Relaxed structures from a DFT study of Cu on Mo's site at the 1/2⟨111⟩ 71° mixed dislocation in Mo (Im-3m)

They can include metastable forms and reference structures, such as a clean host or a free molecule. Learned potentials proposed many of the starting structures, and made any amorphous part.

The defect in the dipole's cell (CuMo608), relaxed in PBEsol with the first 411 atoms held:
609
Lattice="37.2058 0 -0.4518 1.2365 31.0146 0.4354 0 0 8.1315" pbc="T T T"
Mo 25.064 1.937 -0.149
Mo 32.927 1.933 -0.083
Mo 28.993 4.07 -0.117
Mo 36.82 4.25 -0.085
Mo 21.181 4.267 -0.144
Mo 25.13 6.333 -0.12
Mo 32.86 6.316 -0.112
Mo 17.371 6.608 -0.111
Mo 28.992 8.49 -0.117
Mo 36.648 8.634 -0.127
Mo 21.357 8.67 -0.1
Mo 13.905 9.036 0.001
Mo 17.725 11.089 -0.047
Mo 14.124 13.567 0.037
Mo 17.855 15.637 0.018
Mo 10.41 11.468 0.111
Mo 10.399 15.875 0.106
Mo 6.924 9.01 0.228
Mo 6.688 13.537 0.182
Mo 22.271 30.952 0.219
Mo 3.434 6.584 0.337
Mo 3.089 11.046 0.273
Mo 30.23 30.675 0.32
Mo 3.693 2.279 0.429
Mo 7.634 4.643 0.438
Mo 38.205 30.953 0.424
Mo 7.77 0.3 0.521
Mo 15.705 0.194 0.643
Mo 11.747 2.535 0.604
Mo 19.779 2.158 0.719
Mo 15.888 4.507 0.737
Mo 11.963 6.821 0.708
Mo 27.685 1.873 0.775
Mo 35.569 2.031 0.842
Mo 31.592 4.093 0.797
Mo 23.794 4.17 0.767
Mo 27.705 6.286 0.785
Mo 35.445 6.386 0.794
Mo 19.969 6.503 0.786
Mo 31.546 8.502 0.784
Mo 23.896 8.584 0.795
Mo 16.336 8.886 0.841
Mo 20.198 10.967 0.831
Mo 16.582 13.432 0.902
Mo 5.072 28.987 0.946
Mo 9.275 9.206 1.041
Mo 12.848 11.391 0.952
Mo 9.16 13.642 1.036
Mo 12.898 15.846 0.98
Mo 16.654 17.957 0.961
Mo 9.136 18.08 1.014
Mo 5.331 20.204 1.024
Mo 12.914 20.298 0.997
Mo 16.745 22.435 0.993
Mo 9.094 22.517 1.004
Mo 5.196 24.632 0.994
Mo 12.935 24.733 1.003
Mo 16.847 26.849 1.021
Mo 9.049 26.926 0.991
Mo 12.955 29.146 1.013
Mo 5.542 11.198 1.137
Mo 5.418 15.718 1.07
Mo 20.862 28.861 1.069
Mo 24.936 30.825 1.146
Mo 6.079 6.699 1.244
Mo 1.978 8.735 1.219
Mo 2.253 4.361 1.279
Mo 32.871 30.719 1.268
Mo 2.436 0.066 1.365
Mo 6.379 2.417 1.367
Mo 36.948 28.74 1.36
Mo 10.411 0.344 1.469
Mo 10.405 4.759 1.465
Mo 18.37 0.067 1.57
Mo 22.428 2.039 1.639
Mo 14.434 2.425 1.569
Mo 30.302 1.872 1.702
Mo 26.396 4.1 1.68
Mo 34.199 4.157 1.712
Mo 18.549 4.379 1.656
Mo 30.28 6.28 1.691
Mo 22.553 6.41 1.687
Mo 14.726 6.717 1.691
Mo 26.442 8.519 1.693
Mo 34.1 8.553 1.686
Mo 18.83 8.77 1.719
Mo 22.694 10.862 1.719
Mo 15.277 11.234 1.798
Mo 19.039 13.299 1.776
Mo 19.135 17.845 1.843
Mo 11.562 9.219 1.891
Mo 11.65 13.653 1.893
Mo 7.902 15.827 1.942
Mo 15.384 15.757 1.855
Mo 11.649 18.09 1.903
Mo 15.437 20.244 1.889
Mo 7.852 20.278 1.916
Mo 19.283 22.349 1.888
Mo 3.993 22.384 1.915
Mo 11.648 22.529 1.905
Mo 7.78 24.703 1.9
Mo 15.511 24.686 1.909
Mo 3.821 26.769 1.873
Mo 19.46 26.752 1.932
Mo 11.648 26.949 1.905
Mo 7.714 29.086 1.871
Mo 15.577 29.082 1.937
Mo 7.973 11.368 1.982
Mo 4.231 13.387 2.03
Mo 4.138 17.908 1.959
Mo 23.527 28.731 1.992
Mo 0.83 6.478 2.149
Mo 4.482 8.855 2.097
Mo 0.609 10.919 2.105
Mo 27.591 30.718 2.084
Mo 1.02 2.149 2.216
Mo 4.919 4.491 2.198
Mo 8.834 6.815 2.218
Mo 35.532 30.827 2.206
Mo 5.109 0.192 2.293
Mo 9.07 2.532 2.331
Mo 13.05 0.301 2.416
Mo 17.114 2.289 2.507
Mo 13.177 4.653 2.495
Mo 25.064 1.937 2.562
Mo 32.927 1.933 2.628
Mo 28.993 4.07 2.593
Mo 36.82 4.25 2.625
Mo 21.181 4.267 2.567
Mo 25.13 6.333 2.59
Mo 32.86 6.316 2.599
Mo 17.371 6.608 2.6
Mo 28.992 8.49 2.594
Mo 36.648 8.634 2.584
Mo 21.357 8.67 2.61
Mo 13.905 9.036 2.712
Mo 17.725 11.089 2.663
Mo 14.124 13.567 2.748
Mo 17.855 15.637 2.729
Mo 2.414 28.87 2.735
Mo 10.41 11.467 2.822
Mo 10.399 15.875 2.816
Mo 6.629 18.014 2.839
Mo 14.158 18.044 2.789
Mo 17.947 20.157 2.78
Mo 10.383 20.311 2.812
Mo 6.541 22.465 2.813
Mo 14.199 22.5 2.805
Mo 18.088 24.609 2.811
Mo 10.36 24.739 2.807
Mo 6.441 26.862 2.786
Mo 14.244 26.919 2.819
Mo 10.339 29.147 2.796
Mo 6.924 9.01 2.939
Mo 6.688 13.537 2.893
Mo 18.212 28.98 2.86
Mo 22.271 30.952 2.93
Mo 3.434 6.584 3.047
Mo 3.089 11.046 2.983
Mo 30.23 30.675 3.031
Mo 3.693 2.279 3.139
Mo 7.634 4.643 3.148
Mo 38.205 30.953 3.135
Mo 7.77 0.3 3.232
Mo 11.747 2.535 3.315
Mo 15.705 0.194 3.353
Mo 19.779 2.158 3.43
Mo 15.888 4.507 3.448
Mo 11.963 6.821 3.419
Mo 27.685 1.873 3.485
Mo 31.592 4.093 3.508
Mo 23.794 4.17 3.477
Mo 27.705 6.286 3.495
Mo 35.445 6.386 3.505
Mo 19.969 6.503 3.497
Mo 31.546 8.502 3.495
Mo 23.896 8.584 3.505
Mo 20.198 10.967 3.542
Mo 35.569 2.031 3.553
Mo 16.336 8.886 3.552
Mo 16.582 13.432 3.612
Mo 12.848 11.391 3.662
Mo 9.16 13.642 3.746
Mo 12.898 15.846 3.691
Mo 16.654 17.957 3.672
Mo 9.136 18.08 3.725
Mo 5.331 20.204 3.735
Mo 12.914 20.298 3.707
Mo 16.745 22.435 3.704
Mo 9.094 22.517 3.714
Mo 5.196 24.632 3.704
Mo 12.935 24.733 3.714
Mo 16.847 26.849 3.732
Mo 9.049 26.926 3.701
Mo 5.072 28.987 3.657
Mo 12.955 29.146 3.724
Mo 9.274 9.205 3.752
Mo 5.542 11.198 3.848
Mo 5.418 15.718 3.78
Mo 20.862 28.861 3.78
Mo 1.978 8.735 3.929
Mo 24.936 30.825 3.857
Mo 2.253 4.361 3.99
Mo 6.079 6.699 3.954
Mo 32.871 30.719 3.978
Mo 2.436 0.066 4.075
Mo 6.379 2.417 4.078
Mo 36.948 28.74 4.071
Mo 10.411 0.344 4.179
Mo 10.405 4.759 4.176
Mo 18.37 0.067 4.28
Mo 22.428 2.039 4.349
Mo 14.434 2.425 4.279
Mo 30.302 1.872 4.413
Mo 26.396 4.1 4.39
Mo 34.199 4.157 4.423
Mo 18.549 4.379 4.367
Mo 30.28 6.28 4.402
Mo 22.553 6.41 4.398
Mo 14.726 6.717 4.402
Mo 26.442 8.519 4.404
Mo 34.1 8.553 4.396
Mo 18.83 8.77 4.429
Mo 22.694 10.862 4.429
Mo 15.277 11.234 4.509
Mo 19.039 13.299 4.487
Mo 11.562 9.219 4.602
Mo 11.65 13.653 4.603
Mo 15.384 15.757 4.565
Mo 19.135 17.845 4.553
Mo 11.649 18.09 4.613
Mo 15.437 20.244 4.6
Mo 7.852 20.278 4.627
Mo 19.283 22.349 4.599
Mo 3.993 22.384 4.626
Mo 11.648 22.529 4.616
Mo 7.78 24.703 4.61
Mo 15.511 24.686 4.619
Mo 3.821 26.769 4.584
Mo 19.46 26.752 4.642
Mo 11.648 26.949 4.616
Mo 7.714 29.086 4.581
Mo 15.577 29.082 4.647
Mo 7.973 11.368 4.693
Mo 4.231 13.387 4.741
Mo 7.902 15.827 4.653
Mo 4.138 17.908 4.669
Mo 23.527 28.731 4.703
Mo 4.482 8.855 4.808
Mo 0.609 10.919 4.816
Mo 27.591 30.718 4.794
Mo 1.02 2.149 4.926
Mo 4.919 4.491 4.909
Mo 0.83 6.478 4.86
Mo 8.834 6.815 4.928
Mo 35.532 30.827 4.917
Mo 5.109 0.192 5.004
Mo 9.07 2.532 5.041
Mo 13.05 0.301 5.126
Mo 17.114 2.289 5.218
Mo 13.177 4.653 5.205
Mo 25.064 1.937 5.272
Mo 32.927 1.933 5.338
Mo 28.993 4.07 5.304
Mo 36.82 4.25 5.336
Mo 21.181 4.267 5.277
Mo 25.13 6.333 5.301
Mo 32.86 6.316 5.309
Mo 17.371 6.608 5.31
Mo 28.992 8.49 5.304
Mo 36.648 8.634 5.294
Mo 21.357 8.67 5.321
Mo 13.905 9.036 5.422
Mo 17.725 11.089 5.374
Mo 17.855 15.637 5.439
Mo 2.414 28.87 5.445
Mo 10.41 11.467 5.532
Mo 14.124 13.567 5.459
Mo 10.399 15.875 5.527
Mo 14.158 18.044 5.5
Mo 17.947 20.157 5.49
Mo 10.383 20.311 5.522
Mo 6.541 22.465 5.524
Mo 14.199 22.5 5.516
Mo 18.088 24.609 5.522
Mo 10.36 24.739 5.518
Mo 6.441 26.862 5.497
Mo 14.244 26.919 5.529
Mo 10.339 29.147 5.507
Mo 6.924 9.01 5.649
Mo 6.688 13.537 5.603
Mo 6.629 18.014 5.55
Mo 18.212 28.98 5.57
Mo 22.271 30.952 5.64
Mo 3.089 11.046 5.694
Mo 30.23 30.675 5.741
Mo 3.693 2.279 5.85
Mo 3.434 6.584 5.758
Mo 38.205 30.953 5.845
Mo 7.77 0.3 5.942
Mo 7.634 4.642 5.859
Mo 11.747 2.535 6.025
Mo 15.705 0.194 6.064
Mo 19.779 2.158 6.14
Mo 11.963 6.821 6.129
Mo 27.685 1.873 6.196
Mo 31.592 4.093 6.218
Mo 23.794 4.17 6.188
Mo 15.888 4.507 6.158
Mo 27.705 6.286 6.206
Mo 35.445 6.386 6.215
Mo 19.969 6.503 6.207
Mo 31.546 8.502 6.205
Mo 23.896 8.584 6.216
Mo 35.569 2.031 6.263
Mo 16.336 8.886 6.262
Mo 20.198 10.967 6.252
Mo 16.582 13.432 6.323
Mo 12.848 11.39 6.373
Mo 12.898 15.846 6.401
Mo 16.654 17.957 6.382
Mo 9.136 18.08 6.435
Mo 5.331 20.204 6.445
Mo 12.914 20.298 6.418
Mo 16.745 22.435 6.415
Mo 9.094 22.517 6.425
Mo 5.196 24.632 6.415
Mo 12.935 24.733 6.424
Mo 16.847 26.849 6.442
Mo 9.049 26.926 6.412
Mo 5.072 28.987 6.367
Mo 12.955 29.146 6.434
Mo 9.274 9.206 6.463
Mo 9.16 13.642 6.457
Mo 5.418 15.718 6.491
Mo 20.862 28.861 6.49
Mo 1.978 8.735 6.64
Mo 5.542 11.198 6.558
Mo 24.936 30.826 6.567
Mo 2.253 4.361 6.7
Mo 6.079 6.699 6.665
Mo 32.871 30.719 6.689
Mo 2.436 0.066 6.786
Mo 6.379 2.417 6.789
Mo 36.948 28.74 6.781
Mo 10.411 0.344 6.89
Mo 10.405 4.758 6.887
Mo 18.37 0.067 6.991
Mo 14.434 2.425 6.99
Mo 30.302 1.872 7.124
Mo 22.428 2.039 7.06
Mo 26.396 4.1 7.101
Mo 34.199 4.157 7.134
Mo 18.549 4.379 7.078
Mo 30.28 6.28 7.113
Mo 22.553 6.41 7.109
Mo 14.726 6.717 7.113
Mo 26.442 8.519 7.115
Mo 34.1 8.553 7.107
Mo 18.83 8.77 7.14
Mo 22.694 10.862 7.14
Mo 15.277 11.234 7.22
Mo 19.039 13.299 7.198
Mo 11.562 9.219 7.313
Mo 11.65 13.653 7.314
Mo 15.384 15.757 7.276
Mo 19.135 17.845 7.264
Mo 11.649 18.09 7.324
Mo 15.437 20.244 7.311
Mo 7.852 20.278 7.338
Mo 19.283 22.349 7.31
Mo 3.993 22.384 7.337
Mo 11.648 22.529 7.327
Mo 7.78 24.703 7.321
Mo 15.511 24.686 7.33
Mo 3.821 26.769 7.295
Mo 11.648 26.949 7.327
Mo 7.714 29.086 7.292
Mo 7.973 11.368 7.404
Mo 7.902 15.827 7.364
Mo 4.138 17.908 7.38
Mo 19.46 26.752 7.353
Mo 23.527 28.731 7.413
Mo 15.577 29.082 7.358
Mo 4.482 8.855 7.519
Mo 0.609 10.919 7.527
Mo 4.231 13.387 7.452
Mo 27.591 30.718 7.504
Mo 1.02 2.149 7.637
Mo 4.919 4.491 7.62
Mo 0.83 6.478 7.571
Mo 8.834 6.815 7.639
Mo 35.532 30.827 7.627
Mo 5.109 0.192 7.715
Mo 13.05 0.301 7.837
Mo 9.07 2.532 7.752
Mo 17.114 2.289 7.929
Mo 13.177 4.653 7.916
Mo 14.158 18.044 8.211
Mo 17.947 20.157 8.201
Mo 10.383 20.311 8.233
Mo 6.541 22.465 8.235
Mo 14.199 22.5 8.227
Mo 18.088 24.609 8.233
Mo 10.36 24.739 8.229
Mo 6.441 26.862 8.208
Mo 14.244 26.919 8.24
Mo 2.414 28.87 8.156
Mo 10.339 29.147 8.218
Mo 6.629 18.014 8.261
Mo 18.212 28.98 8.281
Mo 36.502 13.112 -0.171
Mo 32.735 15.196 -0.151
Mo 32.788 10.742 -0.129
Mo 25.204 10.775 -0.101
Mo 28.992 12.934 -0.115
Mo 21.507 13.175 -0.054
Mo 25.263 15.268 -0.068
Mo 28.986 17.35 -0.099
Mo 21.605 17.721 0.011
Mo 25.373 19.787 -0.006
Mo 21.814 22.248 0.07
Mo 25.916 24.299 0.094
Mo 22.093 26.639 0.132
Mo 2.949 15.582 0.201
Mo 26.208 28.593 0.219
Mo 30.236 26.25 0.321
Mo 34.26 28.601 0.421
Mo 34.558 24.317 0.546
Mo 35.218 15.304 0.719
Mo 31.463 17.418 0.727
Mo 35.095 19.822 0.656
Mo 31.358 21.758 0.729
Mo 27.727 10.721 0.792
Mo 35.309 10.817 0.764
Mo 31.504 12.942 0.775
Mo 23.988 13.064 0.827
Mo 27.742 15.17 0.81
Mo 27.84 19.625 0.802
Mo 20.321 15.51 0.894
Mo 24.066 17.589 0.886
Mo 24.312 22.132 0.947
Mo 20.446 20.052 0.957
Mo 1.455 22.283 1.023
Mo 20.673 24.515 1.002
Mo 1.183 26.657 0.961
Mo 1.664 17.777 1.083
Mo 28.657 24.199 1.077
Mo 24.754 26.512 1.051
Mo 1.771 13.243 1.158
Mo 28.895 28.481 1.184
Mo 33.003 26.37 1.352
Mo 37.548 19.974 1.52
Mo 37.204 24.434 1.453
Mo 37.688 15.44 1.59
Mo 33.947 17.48 1.612
Mo 33.704 22.015 1.563
Mo 30.257 10.71 1.687
Mo 26.483 12.976 1.713
Mo 34.01 13.008 1.659
Mo 30.242 15.147 1.684
Mo 30.237 19.548 1.686
Mo 22.789 15.384 1.77
Mo 26.524 17.456 1.75
Mo 22.92 19.931 1.834
Mo 26.744 21.984 1.787
Mo 23.272 24.41 1.899
Mo 27.466 26.365 2.006
Mo 31.569 28.484 2.167
Mo 31.801 24.184 2.277
Mo 35.722 26.528 2.301
Mo 36.153 22.161 2.403
Mo 36.503 13.112 2.539
Mo 36.405 17.636 2.47
Mo 32.663 19.65 2.521
Mo 32.788 10.74 2.581
Mo 25.205 10.778 2.61
Mo 28.991 12.932 2.595
Mo 32.73 15.207 2.551
Mo 25.261 15.264 2.642
Mo 28.994 17.366 2.605
Mo 29.086 21.799 2.604
Mo 21.507 13.175 2.656
Mo 21.604 17.72 2.72
Mo 25.384 19.787 2.694
Mo 2.821 20.099 2.846
Mo 21.813 22.25 2.779
Mo 25.918 24.301 2.804
Mo 2.604 24.54 2.802
Mo 22.093 26.639 2.842
Mo 2.949 15.581 2.911
Mo 26.209 28.591 2.93
Mo 30.235 26.251 3.033
Mo 34.26 28.599 3.132
Mo 34.558 24.32 3.259
Mo 35.218 15.302 3.432
Mo 35.079 19.821 3.37
Mo 27.728 10.72 3.504
Mo 35.309 10.816 3.475
Mo 31.505 12.942 3.486
Mo 23.986 13.064 3.539
Mo 27.75 15.188 3.524
Mo 31.478 17.377 3.465
Mo 27.799 19.628 3.544
Mo 31.363 21.811 3.463
Mo 20.322 15.51 3.605
Mo 24.065 17.592 3.597
Mo 20.448 20.051 3.668
Mo 24.312 22.131 3.658
Mo 1.455 22.284 3.735
Mo 20.673 24.514 3.713
Mo 1.182 26.656 3.672
Mo 1.663 17.776 3.795
Mo 28.681 24.177 3.795
Mo 24.753 26.512 3.762
Mo 1.77 13.243 3.869
Mo 28.896 28.481 3.895
Mo 33.005 26.376 4.059
Mo 37.547 19.973 4.229
Mo 37.205 24.433 4.163
Mo 37.688 15.44 4.299
Mo 33.946 17.485 4.319
Mo 33.711 22.009 4.272
Mo 30.258 10.71 4.397
Mo 26.484 12.978 4.421
Mo 34.011 13.005 4.367
Mo 30.24 15.147 4.392
Mo 30.226 19.547 4.38
Mo 22.789 15.385 4.48
Mo 26.523 17.451 4.457
Mo 22.92 19.931 4.542
Mo 26.751 21.99 4.498
Mo 23.273 24.41 4.609
Mo 27.468 26.36 4.714
Mo 31.57 28.484 4.879
Mo 31.825 24.206 4.994
Mo 35.721 26.528 5.012
Mo 36.153 22.163 5.114
Mo 36.404 17.633 5.181
Mo 32.788 10.741 5.293
Mo 25.205 10.777 5.321
Mo 28.992 12.933 5.306
Mo 36.502 13.112 5.251
Mo 32.739 15.19 5.265
Mo 29.009 17.406 5.342
Mo 32.622 19.646 5.263
Mo 29.091 21.742 5.338
Mo 21.506 13.175 5.367
Mo 25.26 15.266 5.354
Mo 21.603 17.721 5.432
Mo 25.368 19.788 5.408
Mo 21.813 22.249 5.49
Mo 25.918 24.299 5.517
Mo 2.604 24.54 5.513
Mo 2.95 15.581 5.622
Mo 2.823 20.1 5.557
Mo 22.092 26.639 5.553
Mo 26.209 28.593 5.641
Mo 30.235 26.25 5.745
Mo 34.261 28.601 5.843
Mo 34.56 24.317 5.97
Mo 35.216 15.306 6.141
Mo 35.09 19.821 6.07
Mo 27.727 10.722 6.214
Mo 35.31 10.814 6.186
Mo 31.504 12.944 6.196
Mo 23.988 13.064 6.249
Mo 27.746 15.176 6.226
Mo 31.486 17.361 6.17
Mo 31.372 21.813 6.178
Mo 20.322 15.51 6.315
Mo 24.066 17.59 6.307
Mo 27.773 19.619 6.25
Mo 20.444 20.052 6.379
Mo 24.313 22.131 6.367
Mo 1.454 22.283 6.444
Mo 20.673 24.514 6.422
Mo 1.182 26.656 6.382
Mo 1.662 17.777 6.504
Mo 28.679 24.179 6.492
Mo 24.754 26.512 6.471
Mo 1.77 13.243 6.579
Mo 28.895 28.479 6.605
Mo 33.005 26.374 6.775
Mo 37.546 19.973 6.94
Mo 37.205 24.434 6.874
Mo 37.689 15.439 7.01
Mo 33.947 17.486 7.031
Mo 33.708 22.004 6.981
Mo 30.257 10.709 7.108
Mo 26.484 12.979 7.132
Mo 34.01 13.008 7.08
Mo 30.241 15.147 7.104
Cu 30.231 19.522 7.1
Mo 22.788 15.384 7.191
Mo 26.523 17.456 7.17
Mo 26.747 21.979 7.21
Mo 22.922 19.93 7.254
Mo 23.271 24.41 7.32
Mo 27.466 26.364 7.422
Mo 31.57 28.483 7.59
Mo 31.804 24.186 7.711
Mo 35.721 26.527 7.723
Mo 36.151 22.162 7.825
Mo 36.404 17.634 7.892
Mo 32.689 19.642 7.947
Mo 29.076 21.799 8.02
Mo 2.604 24.54 8.224
Mo 2.825 20.1 8.267
